Relaxed structures: Al0.625Ga0.375P/In0.4375Ga0.5625As0.25P0.75 on GaAs0.5P0.5(001)

Each layer is strained to the substrate's lattice, and an alloy is one quasirandom cell.

Bulk In0.4375Ga0.5625As0.25P0.75, strained in its (001) plane (4 As, 9 Ga, 7 In and 12 P atoms), relaxed in r2SCAN+rVV10:
32
Lattice="7.839 0 0 0 7.839 0 0 0 11.6311" pbc="T T T"
In 7.815 3.98 0.712
Ga 3.987 7.739 0.705
In 7.779 7.795 0.666
In 3.93 4.013 0.758
As 2.056 7.746 2.163
P 5.785 7.714 2.189
P 1.942 4.023 2.299
P 5.887 4.025 2.31
In 5.842 1.915 3.66
In 1.999 1.962 3.732
Ga 1.986 5.885 3.728
Ga 5.855 5.907 3.677
P 7.809 5.98 4.999
P 3.958 5.881 5.108
P 7.813 1.852 5.195
P 3.951 1.969 5.308
Ga 3.996 3.973 6.549
In 7.777 3.974 6.532
Ga 3.983 7.795 6.537
Ga 7.769 7.776 6.52
As 1.951 7.728 7.868
As 2.063 4.028 7.98
P 5.881 7.813 7.964
P 5.784 3.938 8.068
In 1.95 1.922 9.436
Ga 5.874 1.935 9.353
Ga 5.853 5.901 9.383
Ga 1.995 5.918 9.455
P 7.827 5.875 10.684
P 7.709 1.979 10.818
P 3.942 5.971 10.798
As 4.032 1.869 10.945

A superlattice of the two layers (17 Al, 5 As, 19 Ga, 12 In and 43 P atoms), relaxed in r2SCAN:
96
Lattice="7.839 0 0 0 7.839 0 0 0 33.5497" pbc="T T T"
Ga 3.922 3.956 0.696
Al 7.833 3.95 0.669
Al 0.002 7.806 0.689
Al 3.911 7.802 0.696
P 1.951 3.94 2.021
P 5.884 3.942 2.027
P 1.956 7.815 2.034
P 5.877 7.813 2.025
Al 1.958 1.962 3.343
Al 5.878 1.959 3.339
Al 1.957 5.873 3.383
Al 5.88 5.877 3.383
P 3.92 1.959 4.68
P 7.837 1.959 4.681
P 3.92 5.877 4.707
P 7.837 5.877 4.712
Al 0.003 0.005 6.033
Ga 3.922 0.004 6.035
Ga 0 3.912 6.034
Ga 3.921 3.913 6.033
P 1.96 0.002 7.374
P 5.883 0.002 7.37
P 1.96 3.916 7.371
P 5.881 3.916 7.367
Al 1.96 1.962 8.702
Ga 5.882 1.963 8.703
Al 1.959 5.876 8.704
Ga 5.882 5.875 8.704
P 0.002 1.967 10.044
P 3.922 1.961 10.029
P 3.922 5.877 10.037
P 0.002 5.872 10.054
Al 3.928 0.006 11.367
Al 7.838 0.007 11.373
Al 0.003 3.913 11.401
Ga 3.925 3.913 11.367
P 1.967 0.013 12.698
P 5.879 0.014 12.709
P 1.985 3.909 12.731
P 5.862 3.909 12.726
Al 1.982 5.895 14.029
Al 5.866 5.886 14.029
Al 1.985 1.945 14.077
Al 5.864 1.956 14.077
P 0.005 5.868 15.293
P 0.005 1.982 15.365
P 3.925 5.952 15.378
P 3.925 1.883 15.453
Ga 3.954 7.8 16.83
In 0.014 3.961 16.92
In 3.908 3.953 16.916
In 7.811 7.813 16.867
P 5.765 7.749 18.316
As 2.076 7.756 18.356
P 1.963 4.018 18.501
P 5.878 4.01 18.452
In 5.839 1.919 19.828
Ga 5.842 5.918 19.797
In 2 1.961 19.923
Ga 1.998 5.889 19.903
P 7.797 5.985 21.135
P 3.97 5.885 21.265
P 7.806 1.856 21.362
P 3.957 1.972 21.478
Ga 3.999 3.979 22.706
In 7.774 3.985 22.685
Ga 3.987 7.796 22.693
Ga 7.764 7.773 22.67
As 1.95 7.727 24.013
As 2.064 4.032 24.133
P 5.881 7.812 24.113
P 5.783 3.94 24.222
Ga 5.871 1.932 25.496
Ga 5.85 5.905 25.527
In 1.951 1.919 25.584
Ga 1.996 5.923 25.605
P 7.821 5.878 26.818
P 3.947 5.98 26.945
P 7.704 1.974 26.954
As 4.037 1.853 27.094
In 7.767 7.791 28.43
In 3.938 4.011 28.513
In 7.8 3.981 28.463
Ga 3.995 7.732 28.506
As 2.033 7.734 29.927
P 1.936 4.021 30.015
P 5.803 7.704 29.993
P 5.885 4.034 30.074
In 5.858 1.932 31.43
In 1.97 1.975 31.451
Ga 1.957 5.854 31.465
Ga 5.868 5.886 31.484
P 3.909 5.876 32.839
P 7.837 5.891 32.827
P 7.829 1.948 32.981
P 3.92 1.959 33.009
